Relaxed point defects in BaSr4Ti5O15 (P4/mmm)

Each is one defect in a periodic cell, named by the atoms that it adds and removes. Nearby atoms may have rearranged, and its site needn't be the most stable one. Unless it was free, the lattice is the bulk crystal's, which may come from another functional.

Ti in place of one O atom (Ba5O74Sr20Ti26, charge +6), loosely relaxed in r2SCAN:
125
Lattice="7.8496 -3.9248 0 3.9248 7.8496 0 3.9248 0 19.6243" pbc="T T T"
O 1.991 1.933 0.047
O 9.821 2.038 0.034
O 5.914 -1.933 0.109
O 5.86 1.994 0.071
O 5.927 6.02 0.16
Ti 2.105 2.203 1.812
O 9.958 0.102 1.936
Ti 5.885 1.937 1.943
Ti 9.804 2.039 1.893
Ti 5.797 -1.918 1.955
O 7.856 2.043 2.023
O 5.855 3.944 2.034
Ti 5.841 5.736 2.029
O 7.899 -1.482 2.135
O 5.812 0.065 2.134
O 9.877 3.973 2.111
O 3.955 5.953 2.072
O 3.884 1.932 2.159
O 7.854 5.986 2.182
O 1.533 0.552 2.85
Ti 8.208 -2.213 3.788
Sr 7.701 0.493 3.912
O 6.25 -2.072 3.959
Sr 3.919 -0.027 4.002
O 5.902 2.092 4.015
Sr 3.997 3.842 3.967
Sr 7.853 3.949 3.963
O 5.874 5.816 4.023
O 9.745 1.806 4.086
Sr 11.628 3.167 4.202
O 9.617 -1.171 4.367
O 7.907 -2.3 5.766
O 5.877 -0.051 5.824
O 7.935 5.807 5.818
O 3.897 2.016 5.893
Ti 5.876 -1.92 5.981
O 2.066 -0.067 5.97
O 11.755 1.645 6.007
O 7.87 1.722 6.045
Ti 5.878 1.951 5.984
O 9.777 3.811 6.04
O 6.058 3.85 6.014
Ti 5.939 5.724 6.001
Ti 9.891 -2.182 6.082
Ti 9.722 2.029 6.051
O 5.979 -1.929 7.817
O 9.746 -1.708 7.8
O 9.824 1.666 7.877
O 5.84 1.874 7.87
O 5.971 5.842 7.854
Sr 3.994 -0.056 8.009
Sr 3.98 3.928 8.027
Sr 7.838 3.93 8
Sr 11.765 3.905 7.989
Sr 7.781 0.029 8.061
O 1.995 -0.01 9.696
O 9.831 3.87 9.689
O 7.874 -2.024 9.816
O 3.919 1.919 9.788
O 7.854 1.935 9.805
O 11.806 1.941 9.793
O 5.896 3.895 9.815
O 7.889 5.842 9.791
Ti 5.899 -1.941 9.88
Ti 9.81 -1.905 9.913
O 5.907 -0.052 9.856
Ti 5.869 2.013 9.864
Ti 9.804 1.987 9.859
Ti 5.889 5.958 9.853
O 9.826 -0.034 9.964
O 5.921 5.93 11.743
O 9.831 -2.071 11.766
Sr 3.933 0.043 11.793
Sr 7.841 0.061 11.802
Sr 11.783 0.07 11.798
O 5.881 1.948 11.753
O 9.833 2.03 11.752
Sr 7.839 3.974 11.782
Sr 11.773 3.961 11.797
O 9.832 5.795 11.752
O 9.83 -0.01 13.649
O 7.868 -1.971 13.7
Ti 9.799 -1.883 13.689
O 5.904 -0.015 13.672
O 3.94 1.957 13.706
O 7.865 1.953 13.691
O 11.796 1.952 13.696
Ti 5.868 2.05 13.67
Ti 9.795 2.053 13.681
O 5.906 3.922 13.677
O 13.756 3.915 13.748
O 7.871 5.876 13.698
Ti 5.878 5.977 13.691
Ti 9.8 5.963 13.687
O 9.832 3.918 13.753
O 9.829 -1.927 15.646
Sr 3.926 0.062 15.605
Sr 7.855 0.067 15.596
Sr 11.775 0.073 15.599
O 9.828 1.936 15.642
O 13.765 1.948 15.648
O 5.902 1.971 15.632
Sr 7.848 3.996 15.599
Sr 11.77 3.991 15.612
O 9.835 5.918 15.648
Ti 9.819 -1.887 17.491
Ti 5.885 2.041 17.471
Ti 9.799 2.041 17.492
Ti 13.731 2.053 17.501
Ti 9.817 5.988 17.491
O 11.797 -1.95 17.582
O 7.872 -1.947 17.584
O 5.915 0.021 17.57
O 9.83 0.01 17.584
O 7.869 1.982 17.563
O 11.795 1.992 17.562
O 5.908 3.933 17.583
O 9.837 3.942 17.561
O 13.764 3.947 17.56
O 7.881 5.922 17.582
Ba 7.896 0.022 19.523
Ba 11.76 0.075 19.512
Ba 7.903 4.015 19.486
Ba 11.764 3.971 19.539
Ba 11.774 -3.885 19.59

Ti in place of one O atom (Ba5O74Sr20Ti26, charge +3, atomic moments summing to 1 μB), loosely relaxed in r2SCAN:
125
Lattice="7.8496 -3.9248 0 3.9248 7.8496 0 3.9248 0 19.6243" pbc="T T T"
Ba 3.858 0.006 0.001
O 9.756 2.055 0.006
Ba 4.082 4.024 0
Ba 7.829 3.966 0.003
O 5.925 5.92 0.017
Ba 3.895 7.709 -0.001
O 5.683 2.098 0.093
O 8.017 -1.902 1.526
O 9.784 -0.089 1.61
Ti 5.864 -1.966 2.006
Ti 9.78 1.949 1.995
O 5.857 0.026 2.105
O 7.837 2.002 2.084
O 9.874 3.916 2.079
O 5.902 3.951 2.121
O 3.93 5.847 2.069
Ti 5.87 5.863 2.099
O 7.9 5.876 2.113
O 1.977 -0.003 2.157
O 3.899 1.991 2.242
Ti 5.835 2.026 2.153
Ti 2.035 1.852 2.294
O 6.11 -1.94 3.917
O 9.804 1.786 3.924
O 9.543 -1.773 4.049
Sr 7.797 0.053 4.03
O 5.926 2.003 4.014
Sr 11.746 3.836 4.039
Sr 7.88 3.898 4.004
O 5.878 5.881 3.985
Sr 4.011 -0.093 4.052
Sr 3.956 3.956 4.081
O 3.904 1.983 5.826
O 9.803 3.922 5.81
O 7.865 5.897 5.843
Ti 5.959 -2.035 5.933
O 1.969 0.024 5.878
O 5.884 0.008 5.929
Ti 9.837 1.892 5.935
O 11.774 1.99 5.907
O 5.879 3.945 5.946
Ti 5.938 5.837 5.945
Ti 9.846 -2.018 6.005
O 9.817 0.023 6.035
Ti 5.907 1.919 5.972
O 7.843 1.979 5.952
O 7.839 -1.965 6.086
O 5.803 -2.031 7.858
O 9.903 -1.991 7.888
Sr 3.964 -0.069 7.881
Sr 7.879 -0.05 7.885
O 5.802 1.99 7.864
O 9.837 2.052 7.86
Sr 3.955 3.886 7.892
Sr 7.881 3.88 7.865
Sr 11.815 3.866 7.882
O 5.923 5.917 7.864
O 7.846 -1.949 9.745
O 5.885 0.001 9.749
O 7.846 1.981 9.744
O 9.813 -3.917 9.814
Ti 9.864 -2.043 9.829
O 9.809 0.009 9.778
Ti 5.932 1.882 9.806
Ti 9.854 1.896 9.773
O 11.772 1.972 9.814
O 5.885 3.936 9.835
Ti 5.937 5.819 9.817
Ti 9.861 5.81 9.791
O 3.926 1.977 9.901
O 9.819 3.935 9.882
O 7.849 5.895 9.858
Sr 3.962 -0.063 11.737
Sr 7.891 -0.064 11.723
Sr 11.803 -0.047 11.724
O 5.974 1.901 11.74
O 9.762 1.922 11.743
Sr 7.876 3.876 11.717
Sr 11.815 3.878 11.737
O 9.722 -1.972 11.771
O 5.874 5.953 11.762
O 9.869 5.971 11.764
Ti 5.923 1.897 13.635
Ti 9.835 1.913 13.615
O 3.921 1.961 13.552
O 5.896 3.942 13.584
O 9.803 3.938 13.627
Ti 9.886 -2.031 13.688
O 9.815 0.009 13.733
O 11.767 1.98 13.694
Ti 5.911 5.81 13.658
Ti 9.868 5.831 13.654
O 7.849 5.91 13.704
O 7.866 -1.962 13.793
O 5.896 0.018 13.791
O 7.841 1.977 13.778
O 13.737 3.924 13.791
Sr 7.871 3.949 15.527
Sr 3.896 -0.101 15.581
Sr 7.938 -0.112 15.568
Sr 11.739 0.033 15.588
O 9.841 2.042 15.608
O 5.663 2.177 15.576
Sr 11.823 3.894 15.609
O 9.798 5.824 15.642
O 10.035 -1.946 15.713
O 13.733 1.792 15.705
Ti 5.981 1.825 17.342
O 5.909 -0.021 17.442
O 7.842 2 17.435
Ti 9.778 2.008 17.416
O 7.9 -1.971 17.512
O 9.779 0.049 17.516
O 11.758 2.012 17.544
Ti 9.81 5.838 17.51
Ti 9.801 -1.993 17.623
Ti 13.718 1.925 17.619
O 9.834 3.937 17.557
O 13.8 3.922 17.552
O 7.858 5.847 17.561
O 5.853 3.86 18.008
O 11.94 -1.903 18.072
O 9.709 -1.921 19.621
Ti 13.095 -1.19 19.608
Ba 11.249 0.453 19.621

Ti in place of one O atom (Ba5O74Sr20Ti26, charge +5, atomic moments summing to 0.9 μB), loosely relaxed in r2SCAN:
125
Lattice="7.8496 -3.9248 0 3.9248 7.8496 0 3.9248 0 19.6243" pbc="T T T"
O 1.987 1.958 0.029
O 9.851 1.959 0.02
O 5.96 5.869 0.039
O 5.912 -1.982 0.065
Ti 5.936 -1.968 1.883
Ti 1.977 1.976 1.936
Ti 5.885 1.984 1.89
Ti 9.854 1.971 1.898
O 2.011 -0.028 2.023
O 3.966 1.958 1.999
O 7.877 1.964 1.99
O 5.91 3.905 2.039
O 3.949 5.851 2.015
Ti 5.937 5.894 1.978
O 7.89 -1.982 2.082
O 5.919 -0.042 2.078
O 9.845 -0.019 2.069
O 9.844 3.916 2.102
O 7.927 5.851 2.217
Sr 3.977 0.096 3.726
Sr 7.885 0.171 3.678
Sr 11.809 3.804 3.697
Sr 7.767 3.779 3.766
Sr 3.96 3.914 3.816
O 2.127 1.859 4.015
O 5.915 1.946 3.985
O 9.785 1.938 4.041
O 5.795 5.898 4.003
O 6.325 -1.994 4.379
O 8.524 -3.242 5.934
Ti 7.394 -1.751 5.944
O 3.445 -1.115 5.935
O 8.884 -0.553 5.929
O 11.642 1.737 5.925
Ti 2.193 1.897 5.904
Ti 5.962 1.851 5.907
Ti 9.684 2.168 5.919
O 6.12 3.951 5.927
O 9.252 4.006 5.933
Ti 5.678 5.691 5.914
Ti 9.005 5.897 5.945
O 5.902 -0.063 5.962
O 7.844 1.826 5.955
O 4.007 2.129 5.951
O 6.332 -2.011 7.517
O 9.809 1.933 7.834
O 9.958 -2.06 7.864
O 5.91 1.967 7.897
O 5.769 5.896 7.851
Sr 3.96 3.919 8.024
Sr 3.976 0.128 8.112
Sr 7.757 3.766 8.076
Sr 7.877 0.192 8.168
Sr 11.812 3.792 8.161
O 7.928 5.853 9.581
O 7.882 -1.98 9.813
Ti 9.813 -1.946 9.848
O 5.913 -0.04 9.785
O 9.84 -0.012 9.804
O 9.845 3.917 9.762
Ti 5.952 5.894 9.837
Ti 5.921 -1.97 9.917
O 11.807 1.935 9.896
O 3.962 1.97 9.891
Ti 5.873 1.985 9.905
O 7.88 1.969 9.885
Ti 9.854 1.973 9.906
O 5.915 3.916 9.851
O 5.942 7.826 9.859
O 6.042 5.859 11.744
O 9.783 5.85 11.721
O 9.841 -1.975 11.757
Sr 3.935 0.033 11.835
Sr 7.867 0.032 11.839
Sr 11.796 0.022 11.807
O 5.932 1.908 11.785
O 9.834 1.949 11.767
Sr 7.865 3.912 11.835
Sr 11.819 3.927 11.836
O 7.884 -2.003 13.667
Ti 9.811 -1.91 13.678
O 5.931 -0.047 13.699
O 9.854 -0.032 13.7
O 3.963 1.92 13.708
O 7.898 1.925 13.723
O 11.836 1.921 13.658
Ti 5.882 2.007 13.725
Ti 9.814 2.009 13.726
O 5.931 3.882 13.702
O 9.866 3.889 13.696
O 13.783 3.887 13.691
O 7.906 5.839 13.738
Ti 5.903 5.93 13.69
Ti 9.814 5.928 13.758
O 9.84 -1.999 15.634
Sr 3.944 0.026 15.636
Sr 7.861 0.034 15.639
Sr 11.797 0.035 15.623
O 9.888 1.928 15.644
O 13.78 1.933 15.639
Sr 7.865 3.953 15.645
Sr 11.793 3.95 15.63
O 5.924 1.918 15.655
O 9.883 5.854 15.653
Ti 9.824 -1.92 17.484
Ti 5.899 2.009 17.542
Ti 9.825 2.007 17.537
Ti 13.748 2.011 17.513
O 7.907 -2.001 17.572
O 11.819 -1.997 17.566
O 5.938 -0.04 17.571
O 9.862 -0.042 17.556
O 7.902 1.925 17.55
O 11.831 1.931 17.563
O 5.937 3.89 17.557
O 9.862 3.887 17.559
O 13.79 3.893 17.561
O 7.91 5.854 17.562
Ti 9.831 5.929 17.569
Ba 11.806 0.008 19.544
Ba 3.972 -0.01 19.551
Ba 7.877 0.005 19.556
O 9.843 1.941 19.62
Ba 7.883 3.933 19.559
Ba 11.805 3.916 19.56

Ti in place of one Sr atom (Ba5O75Sr19Ti26, charge +2), loosely relaxed in r2SCAN:
125
Lattice="7.8496 -3.9248 0 3.9248 7.8496 0 3.9248 0 19.6243" pbc="T T T"
O 5.891 -1.98 0.018
O 1.966 1.964 0.025
O 5.887 1.981 0.04
O 9.819 1.96 0.012
Ba 7.846 3.94 0.001
O 5.9 5.872 0.005
Ti 5.89 -1.913 1.987
O 1.987 -0.027 1.996
O 5.895 -0.036 2.038
Ti 1.943 2.003 1.957
Ti 5.865 2.014 2
Ti 9.787 2.019 2.032
Ti 5.879 5.963 2.043
O 7.858 -1.998 2.068
O 9.818 -0.049 2.097
O 3.926 1.938 2.082
O 7.856 1.939 2.07
O 9.827 3.905 2.086
O 3.955 5.861 2.084
O 7.874 5.855 2.095
O 5.899 3.907 2.151
Sr 3.963 0.012 3.907
Sr 7.838 0.067 3.934
Sr 3.932 3.989 3.926
O 5.942 -1.928 4.031
O 1.934 1.768 3.995
O 5.866 1.821 3.994
O 9.814 1.926 3.96
Sr 11.737 3.94 3.966
Sr 7.836 3.969 3.961
O 5.936 6.057 4.057
Ti 9.871 -1.888 5.798
O 9.788 -0.067 5.812
O 5.882 3.882 5.768
O 9.738 3.87 5.821
Ti 5.843 -1.922 5.911
O 11.753 1.836 5.885
O 7.839 1.917 5.921
Ti 5.919 2.034 5.891
Ti 9.825 2.05 5.91
O 3.888 1.84 5.975
Ti 5.788 5.949 6
O 7.895 -2.152 6.066
O 5.961 -0.075 6.091
O 7.875 5.924 6.067
O 1.727 -0.037 6.421
Ti 8.197 -2.993 7.86
O 6.266 -2.339 7.866
O 9.615 -1.785 7.869
Sr 3.931 0.056 7.859
Sr 7.833 0.179 7.856
O 9.771 1.865 7.867
O 5.878 2.072 7.872
Sr 7.881 3.938 7.856
Sr 3.887 3.963 7.856
O 5.869 5.509 7.87
O 13.506 3.887 9.311
O 5.957 -0.082 9.64
O 7.893 -2.163 9.668
O 7.874 5.92 9.673
Ti 5.785 5.953 9.72
Ti 5.843 -1.926 9.81
O 3.886 1.83 9.767
O 11.748 1.837 9.849
O 7.835 1.909 9.816
Ti 5.919 2.032 9.803
Ti 9.819 2.047 9.79
Ti 9.869 -1.893 9.926
O 9.787 -0.074 9.93
O 9.734 3.864 9.911
O 5.88 3.875 9.982
O 9.782 -2.183 11.74
O 5.867 1.796 11.743
O 9.872 5.921 11.701
O 5.928 6.073 11.677
Sr 3.962 0.001 11.82
Sr 7.831 0.062 11.777
Sr 11.781 0.071 11.789
O 9.803 1.923 11.767
Sr 11.726 3.937 11.751
Sr 7.832 3.977 11.75
O 9.818 -0.056 13.639
O 5.9 3.898 13.572
O 7.863 -2.014 13.697
Ti 9.789 -1.924 13.747
O 5.898 -0.041 13.747
O 3.928 1.927 13.68
O 7.852 1.923 13.699
O 11.799 1.925 13.666
Ti 5.858 2.016 13.671
Ti 9.779 2.016 13.663
O 9.827 3.895 13.674
O 7.873 5.841 13.651
Ti 9.804 5.932 13.738
Ti 5.871 5.962 13.685
O 13.768 3.894 13.804
Sr 7.834 0.044 15.649
Sr 11.767 0.048 15.637
O 9.831 1.915 15.641
O 13.758 1.874 15.634
O 5.884 1.992 15.637
Sr 7.836 3.967 15.635
O 9.818 5.837 15.645
O 9.825 -1.941 15.655
Sr 3.923 0.033 15.66
Sr 11.762 3.951 15.653
O 5.902 -0.026 17.547
O 13.749 3.896 17.536
O 7.867 -1.991 17.563
O 11.787 -1.991 17.571
Ti 9.797 -1.9 17.596
O 9.828 -0.023 17.588
O 7.861 1.936 17.562
O 11.788 1.937 17.564
Ti 5.87 2.029 17.555
Ti 9.793 2.02 17.555
Ti 13.72 2.014 17.582
O 5.902 3.899 17.591
O 9.825 3.894 17.56
O 7.868 5.863 17.565
Ti 9.797 5.939 17.61
Ba 11.767 -3.914 19.616
Ba 7.856 0.019 19.607
Ba 11.767 0.025 19.616
Ba 7.851 3.947 19.622
